Relaxed structures: Fm-3m CoSi2(110) on F-43m ZnS(110)

1 cell of CoSi2(110) on 1 of ZnS(110), with [1-10] along [1-10]; the film is strained by +1.2% and +1.2% in the plane and −1.1% along its normal. The learned potential PET-MAD placed the film on the substrate, for up to three pairs of terminations. DFT then relaxed up to 6 Å on each side of the interface, with the rest of the substrate held and the rest of the film rigid, and the same atoms of each slab alone.

The interface (7 Co, 10 S, 14 Si and 10 Zn atoms), relaxed in r2SCAN+rVV10:
41
Lattice="3.7975 0 0 0 5.3705 0 0 0 43.2" pbc="T T F"
S 3.796 4.121 6.543
Zn 1.896 3.067 7.109
Zn 0.002 5.366 8.484
S 1.9 1.343 8.585
S 0.001 4.047 10.442
Zn 1.9 2.696 10.492
Zn 0 0 12.362
S 1.899 1.343 12.362
Zn 1.899 2.685 14.261
S 0 4.028 14.261
Zn 0 0 16.16
S 1.899 1.343 16.16
Zn 1.899 2.685 18.058
S 0 4.028 18.058
Zn 3.777 0.008 19.946
S 1.88 1.334 19.956
Zn 1.881 2.679 21.836
S 3.792 4.024 21.813
S 2.33 1.536 23.851
Zn 3.219 4.755 23.949
Co 3.072 2.95 25.555
Si 1.14 1.709 25.742
Si 1.154 4.216 25.7
Co 1.138 0.269 27.414
Si 3.019 1.612 27.501
Si 3.052 4.282 27.475
Si 1.135 1.622 29.326
Co 3.035 2.957 29.32
Si 1.135 4.282 29.331
Co 1.135 0.271 31.182
Si 3.033 1.595 31.182
Si 3.034 4.319 31.182
Si 1.134 1.636 33.015
Co 3.031 2.957 33.038
Si 1.134 4.282 33.016
Co 1.135 0.273 34.887
Si 3.034 1.605 34.884
Si 3.034 4.314 34.884
Si 1.133 1.71 36.64
Si 1.133 4.205 36.634
Co 3.03 2.959 36.692

The strained slab of Fm-3m CoSi2(110) alone (7 Co and 14 Si atoms), relaxed in r2SCAN+rVV10:
21
Lattice="3.7975 0 0 0 5.3705 0 0 0 25.6" pbc="T T F"
Co 3.019 2.948 7.221
Si 1.12 1.661 7.334
Si 1.12 4.235 7.335
Co 1.12 0.263 9.084
Si 3.019 1.601 9.091
Si 3.019 4.295 9.091
Co 3.019 2.948 10.938
Si 1.12 1.635 10.958
Si 1.12 4.26 10.958
Co 1.12 0.262 12.801
Si 3.018 1.586 12.801
Si 3.019 4.31 12.801
Si 1.12 1.627 14.634
Si 1.12 4.273 14.635
Co 3.017 2.948 14.656
Co 1.12 0.264 16.506
Si 3.019 1.596 16.503
Si 3.02 4.305 16.503
Si 1.118 1.702 18.259
Co 3.016 2.95 18.311
Si 1.119 4.196 18.253
